Relaxed surfaces of AuTa2Re (P4/nmm)

Miller indices refer to the conventional cell with roughly a = 3.2 Å, c = 26.0 Å. A slab's termination, or an adsorbate's site, needn't be the most stable one. Unless it was free, the lattice is the bulk crystal's, which may come from another functional.

A (001) slab (8 Au, 8 Re and 16 Ta atoms), relaxed in RPBE with the first 26 atoms held:
32
Lattice="3.2228 0 0 0 6.4456 0 0 0 41.962" pbc="T T F"
Ta 2.417 2.417 11.02
Ta 2.417 5.64 11.02
Re 0.806 0.806 12.611
Re 0.806 4.028 12.611
Ta 2.417 2.417 14.201
Ta 2.417 5.64 14.201
Ta 0.806 0.806 15.986
Ta 0.806 4.028 15.986
Re 2.417 2.417 17.569
Re 2.417 5.64 17.569
Ta 0.806 0.806 19.168
Ta 0.806 4.028 19.168
Ta 2.417 2.417 20.945
Ta 2.417 5.64 20.945
Re 0.806 0.806 22.544
Re 0.806 4.028 22.544
Ta 2.417 2.417 24.127
Ta 2.417 5.64 24.127
Ta 0.806 0.806 25.912
Ta 0.806 4.028 25.912
Re 2.417 2.417 27.502
Re 2.417 5.64 27.502
Ta 0.806 0.806 29.093
Ta 0.806 4.028 29.093
Au 2.417 2.417 30.858
Au 2.417 5.64 30.858
Au 2.417 5.64 7.73
Au 0.806 0.947 9.227
Au 0.806 3.888 9.227
Au 0.806 0.671 32.685
Au 0.806 4.163 32.685
Au 2.417 2.417 34.183

A (001) slab (8 Au, 8 Re and 16 Ta atoms), relaxed in RPBE with the first 17 atoms held:
32
Lattice="3.2228 0 0 0 6.4456 0 0 0 41.962" pbc="T T F"
Au 2.417 5.64 6.48
Au 0.806 0.947 7.977
Au 0.806 3.888 7.977
Ta 2.417 2.417 9.77
Ta 2.417 5.64 9.77
Re 0.806 0.806 11.361
Re 0.806 4.028 11.361
Ta 2.417 2.417 12.951
Ta 2.417 5.64 12.951
Ta 0.806 0.806 14.736
Ta 0.806 4.028 14.736
Re 2.417 2.417 16.319
Re 2.417 5.64 16.319
Ta 0.806 0.806 17.918
Ta 0.806 4.028 17.918
Ta 2.417 2.417 19.695
Ta 2.417 5.64 19.695
Re 0.806 0.805 21.294
Re 0.806 4.029 21.294
Ta 2.417 2.417 22.874
Ta 2.417 5.64 22.873
Ta 0.806 0.791 24.667
Ta 0.806 4.043 24.667
Re 2.417 2.417 26.215
Re 2.417 5.64 26.288
Ta 0.806 0.897 27.845
Ta 0.806 3.937 27.845
Au 2.417 5.64 29.499
Au 2.417 2.417 29.742
Au 0.806 0.608 31.444
Au 0.806 4.226 31.444
Au 2.417 2.417 32.872

A (001) slab (8 Au, 8 Re and 16 Ta atoms), relaxed in RPBE with the first 17 atoms held:
32
Lattice="3.2228 0 0 0 6.4456 0 0 0 41.962" pbc="T T F"
Au 2.417 2.417 6.529
Au 0.806 0.671 8.027
Au 0.806 4.163 8.027
Au 2.417 2.417 9.854
Au 2.417 5.64 9.854
Ta 0.806 0.806 11.619
Ta 0.806 4.028 11.619
Re 2.417 2.417 13.21
Re 2.417 5.64 13.21
Ta 0.806 0.806 14.8
Ta 0.806 4.028 14.8
Ta 2.417 2.417 16.585
Ta 2.417 5.64 16.585
Re 0.806 0.806 18.168
Re 0.806 4.028 18.168
Ta 2.417 2.417 19.767
Ta 2.417 5.64 19.767
Ta 0.806 0.805 21.553
Ta 0.806 4.029 21.553
Re 2.417 2.417 23.154
Re 2.417 5.64 23.153
Ta 0.806 0.805 24.732
Ta 0.806 4.029 24.732
Ta 2.417 2.417 26.522
Ta 2.417 5.64 26.533
Re 0.806 0.795 28.114
Re 0.806 4.039 28.114
Ta 2.417 2.417 29.69
Ta 2.417 5.64 29.742
Au 0.806 0.96 31.5
Au 0.806 3.875 31.5
Au 2.417 5.64 32.978

A (001) slab with CO2H added as an adsorbate (16 Au, 1 C, 1 H, 2 O, 16 Re and 32 Ta atoms), relaxed in RPBE with the first 34 atoms held:
68
Lattice="6.4456 0 0 0 6.4456 0 0 0 41.962" pbc="T T F"
Au 2.417 2.417 6.529
Au 5.64 2.417 6.529
Au 0.806 0.671 8.027
Au 4.028 0.671 8.027
Au 0.806 4.163 8.027
Au 4.028 4.163 8.027
Au 2.417 2.417 9.854
Au 5.64 2.417 9.854
Au 2.417 5.64 9.854
Au 5.64 5.64 9.854
Ta 0.806 0.806 11.619
Ta 4.028 0.806 11.619
Ta 0.806 4.028 11.619
Ta 4.028 4.028 11.619
Re 2.417 2.417 13.21
Re 5.64 2.417 13.21
Re 2.417 5.64 13.21
Re 5.64 5.64 13.21
Ta 0.806 0.806 14.8
Ta 4.028 0.806 14.8
Ta 0.806 4.028 14.8
Ta 4.028 4.028 14.8
Ta 2.417 2.417 16.585
Ta 5.64 2.417 16.585
Ta 2.417 5.64 16.585
Ta 5.64 5.64 16.585
Re 0.806 0.806 18.168
Re 4.028 0.806 18.168
Re 0.806 4.028 18.168
Re 4.028 4.028 18.168
Ta 2.417 2.417 19.767
Ta 5.64 2.417 19.767
Ta 2.417 5.64 19.767
Ta 5.64 5.64 19.767
Ta 4.028 0.806 21.55
Ta 0.806 0.806 21.551
Ta 0.806 4.029 21.552
Ta 4.029 4.029 21.551
Re 2.417 2.417 23.149
Re 5.64 2.417 23.148
Re 2.417 5.641 23.148
Re 5.64 5.641 23.148
Ta 0.805 0.805 24.729
Ta 4.03 0.804 24.726
Ta 0.806 4.029 24.731
Ta 4.03 4.028 24.73
Ta 2.423 2.403 26.51
Ta 5.638 2.406 26.519
Ta 2.421 5.65 26.518
Ta 5.636 5.651 26.527
Re 0.804 0.793 28.12
Re 4.036 0.798 28.134
Re 0.801 4.031 28.071
Re 4.032 4.04 28.089
Ta 2.416 2.458 29.672
Ta 5.673 2.511 29.693
Ta 2.368 5.555 29.691
Ta 5.659 5.562 29.794
Au 3.95 0.826 31.301
Au 0.858 0.906 31.403
Au 3.987 3.826 31.579
Au 0.87 3.868 31.611
Au 5.597 5.723 32.91
Au 2.541 5.77 33.24
C 1.555 5.224 35.011
O 0.326 5.187 35.103
H 3.215 5.001 35.921
O 2.266 4.935 36.134

A (001) slab with CO2H added as an adsorbate (16 Au, 1 C, 1 H, 2 O, 16 Re and 32 Ta atoms), relaxed in RPBE with the first 34 atoms held:
68
Lattice="6.4456 0 0 0 6.4456 0 0 0 41.962" pbc="T T F"
Au 2.417 5.64 6.48
Au 5.64 5.64 6.48
Au 0.806 0.947 7.977
Au 4.028 0.947 7.977
Au 0.806 3.888 7.977
Au 4.028 3.888 7.977
Ta 2.417 2.417 9.77
Ta 5.64 2.417 9.77
Ta 2.417 5.64 9.77
Ta 5.64 5.64 9.77
Re 0.806 0.806 11.361
Re 4.028 0.806 11.361
Re 0.806 4.028 11.361
Re 4.028 4.028 11.361
Ta 2.417 2.417 12.951
Ta 5.64 2.417 12.951
Ta 2.417 5.64 12.951
Ta 5.64 5.64 12.951
Ta 0.806 0.806 14.736
Ta 4.028 0.806 14.736
Ta 0.806 4.028 14.736
Ta 4.028 4.028 14.736
Re 2.417 2.417 16.319
Re 5.64 2.417 16.319
Re 2.417 5.64 16.319
Re 5.64 5.64 16.319
Ta 0.806 0.806 17.918
Ta 4.028 0.806 17.918
Ta 0.806 4.028 17.918
Ta 4.028 4.028 17.918
Ta 2.417 2.417 19.695
Ta 5.64 2.417 19.695
Ta 2.417 5.64 19.695
Ta 5.64 5.64 19.695
Re 0.806 0.805 21.292
Re 4.029 0.805 21.292
Re 0.806 4.029 21.293
Re 4.029 4.029 21.292
Ta 2.418 2.417 22.875
Ta 5.64 2.417 22.875
Ta 2.417 5.64 22.875
Ta 5.64 5.64 22.872
Ta 0.801 0.794 24.666
Ta 4.035 0.795 24.667
Ta 0.801 4.039 24.666
Ta 4.035 4.039 24.666
Re 2.417 2.416 26.21
Re 5.641 2.416 26.244
Re 2.418 5.64 26.271
Re 5.642 5.64 26.289
Ta 0.843 0.867 27.848
Ta 3.994 0.876 27.842
Ta 0.843 3.963 27.846
Ta 3.994 3.958 27.842
Au 5.643 5.638 29.493
Au 2.427 5.634 29.598
Au 5.631 2.414 29.677
Au 2.432 2.421 29.798
Au 0.724 0.631 31.43
Au 0.708 4.191 31.439
Au 4.104 0.652 31.46
Au 4.112 4.182 31.471
Au 2.325 2.422 32.843
Au 5.809 2.416 33.224
C 4.782 2.282 35.032
O 3.56 2.284 35.13
H 0.015 2.202 35.934
O 5.515 2.191 36.173

A (001) slab with CO2H added as an adsorbate (16 Au, 1 C, 1 H, 2 O, 16 Re and 32 Ta atoms), relaxed in RPBE with the first 34 atoms held:
68
Lattice="6.4456 0 0 0 6.4456 0 0 0 41.962" pbc="T T F"
Au 2.417 2.417 6.529
Au 5.64 2.417 6.529
Au 0.806 0.671 8.027
Au 4.028 0.671 8.027
Au 0.806 4.163 8.027
Au 4.028 4.163 8.027
Au 2.417 2.417 9.854
Au 5.64 2.417 9.854
Au 2.417 5.64 9.854
Au 5.64 5.64 9.854
Ta 0.806 0.806 11.619
Ta 4.028 0.806 11.619
Ta 0.806 4.028 11.619
Ta 4.028 4.028 11.619
Re 2.417 2.417 13.21
Re 5.64 2.417 13.21
Re 2.417 5.64 13.21
Re 5.64 5.64 13.21
Ta 0.806 0.806 14.8
Ta 4.028 0.806 14.8
Ta 0.806 4.028 14.8
Ta 4.028 4.028 14.8
Ta 2.417 2.417 16.585
Ta 5.64 2.417 16.585
Ta 2.417 5.64 16.585
Ta 5.64 5.64 16.585
Re 0.806 0.806 18.168
Re 4.028 0.806 18.168
Re 0.806 4.028 18.168
Re 4.028 4.028 18.168
Ta 2.417 2.417 19.767
Ta 5.64 2.417 19.767
Ta 2.417 5.64 19.767
Ta 5.64 5.64 19.767
Ta 0.806 0.808 21.55
Ta 4.028 0.808 21.549
Ta 0.806 4.03 21.551
Ta 4.028 4.03 21.551
Re 2.417 2.419 23.148
Re 5.64 2.419 23.148
Re 2.417 5.643 23.147
Re 5.64 5.643 23.147
Ta 0.806 0.807 24.727
Ta 4.028 0.807 24.725
Ta 0.806 4.032 24.73
Ta 4.028 4.032 24.729
Ta 2.421 2.409 26.509
Ta 5.636 2.409 26.509
Ta 2.421 5.656 26.523
Ta 5.636 5.656 26.523
Re 0.806 0.797 28.122
Re 4.028 0.8 28.134
Re 0.806 4.041 28.069
Re 4.028 4.048 28.085
Ta 2.406 2.497 29.661
Ta 5.651 2.497 29.661
Ta 2.377 5.557 29.758
Ta 5.68 5.557 29.758
Au 0.806 0.944 31.341
Au 4.028 0.866 31.264
Au 0.806 3.824 31.6
Au 4.028 3.849 31.552
Au 2.419 5.757 32.941
Au 5.638 5.757 32.941
O 1.96 5.373 35.106
O 6.097 5.373 35.106
C 0.806 5.281 35.625
H 0.806 5.088 36.719

A (001) slab with CO2H added as an adsorbate (16 Au, 1 C, 1 H, 2 O, 16 Re and 32 Ta atoms), relaxed in RPBE with the first 34 atoms held:
68
Lattice="6.4456 0 0 0 6.4456 0 0 0 41.962" pbc="T T F"
Au 2.417 5.64 6.48
Au 5.64 5.64 6.48
Au 0.806 0.947 7.977
Au 4.028 0.947 7.977
Au 0.806 3.888 7.977
Au 4.028 3.888 7.977
Ta 2.417 2.417 9.77
Ta 5.64 2.417 9.77
Ta 2.417 5.64 9.77
Ta 5.64 5.64 9.77
Re 0.806 0.806 11.361
Re 4.028 0.806 11.361
Re 0.806 4.028 11.361
Re 4.028 4.028 11.361
Ta 2.417 2.417 12.951
Ta 5.64 2.417 12.951
Ta 2.417 5.64 12.951
Ta 5.64 5.64 12.951
Ta 0.806 0.806 14.736
Ta 4.028 0.806 14.736
Ta 0.806 4.028 14.736
Ta 4.028 4.028 14.736
Re 2.417 2.417 16.319
Re 5.64 2.417 16.319
Re 2.417 5.64 16.319
Re 5.64 5.64 16.319
Ta 0.806 0.806 17.918
Ta 4.028 0.806 17.918
Ta 0.806 4.028 17.918
Ta 4.028 4.028 17.918
Ta 2.417 2.417 19.695
Ta 5.64 2.417 19.695
Ta 2.417 5.64 19.695
Ta 5.64 5.64 19.695
Re 0.805 0.805 21.292
Re 4.028 0.805 21.291
Re 0.805 4.028 21.292
Re 4.028 4.029 21.291
Ta 2.416 2.416 22.875
Ta 5.638 2.417 22.875
Ta 2.416 5.639 22.873
Ta 5.638 5.639 22.873
Ta 0.804 0.79 24.664
Ta 4.026 0.792 24.668
Ta 0.804 4.042 24.664
Ta 4.026 4.04 24.667
Re 2.416 2.415 26.219
Re 5.635 2.415 26.218
Re 2.414 5.639 26.287
Re 5.638 5.639 26.286
Ta 0.8 0.885 27.837
Ta 0.801 3.943 27.833
Ta 4.026 3.933 27.847
Ta 4.027 0.896 27.851
Au 2.392 5.631 29.509
Au 5.657 5.631 29.517
Au 2.418 2.412 29.775
Au 5.629 2.413 29.781
Au 0.805 0.613 31.443
Au 4.018 0.608 31.42
Au 4.017 4.218 31.434
Au 0.805 4.194 31.45
Au 2.378 2.416 32.938
Au 5.664 2.418 32.926
O 2.87 2.209 35.115
O 5.179 2.192 35.104
C 4.027 2.149 35.63
H 4.03 2.038 36.736

A (001) slab (16 Au, 16 Re and 32 Ta atoms), relaxed in RPBE with the first 34 atoms held:
64
Lattice="6.4456 0 0 0 6.4456 0 0 0 41.962" pbc="T T F"
Au 2.417 2.417 6.529
Au 5.64 2.417 6.529
Au 0.806 0.671 8.027
Au 4.028 0.671 8.027
Au 0.806 4.163 8.027
Au 4.028 4.163 8.027
Au 2.417 2.417 9.854
Au 5.64 2.417 9.854
Au 2.417 5.64 9.854
Au 5.64 5.64 9.854
Ta 0.806 0.806 11.619
Ta 4.028 0.806 11.619
Ta 0.806 4.028 11.619
Ta 4.028 4.028 11.619
Re 2.417 2.417 13.21
Re 5.64 2.417 13.21
Re 2.417 5.64 13.21
Re 5.64 5.64 13.21
Ta 0.806 0.806 14.8
Ta 4.028 0.806 14.8
Ta 0.806 4.028 14.8
Ta 4.028 4.028 14.8
Ta 2.417 2.417 16.585
Ta 5.64 2.417 16.585
Ta 2.417 5.64 16.585
Ta 5.64 5.64 16.585
Re 0.806 0.806 18.168
Re 4.028 0.806 18.168
Re 0.806 4.028 18.168
Re 4.028 4.028 18.168
Ta 2.417 2.417 19.767
Ta 5.64 2.417 19.767
Ta 2.417 5.64 19.767
Ta 5.64 5.64 19.767
Ta 0.806 0.804 21.551
Ta 4.028 0.804 21.551
Ta 0.806 4.027 21.551
Ta 4.028 4.027 21.551
Re 2.417 2.413 23.15
Re 5.64 2.413 23.15
Re 2.417 5.636 23.149
Re 5.64 5.636 23.149
Ta 0.806 0.799 24.73
Ta 4.028 0.8 24.73
Ta 0.806 4.024 24.73
Ta 4.028 4.024 24.73
Ta 2.417 2.41 26.516
Ta 5.64 2.41 26.516
Ta 2.417 5.633 26.526
Ta 5.64 5.633 26.526
Re 0.806 0.787 28.107
Re 4.028 0.787 28.108
Re 0.806 4.032 28.106
Re 4.028 4.031 28.107
Ta 2.416 2.408 29.686
Ta 5.641 2.408 29.686
Ta 2.415 5.63 29.735
Ta 5.642 5.63 29.735
Au 4.028 0.949 31.497
Au 0.806 0.953 31.503
Au 0.806 3.867 31.501
Au 4.028 3.866 31.498
Au 2.417 5.631 32.982
Au 5.64 5.631 32.982
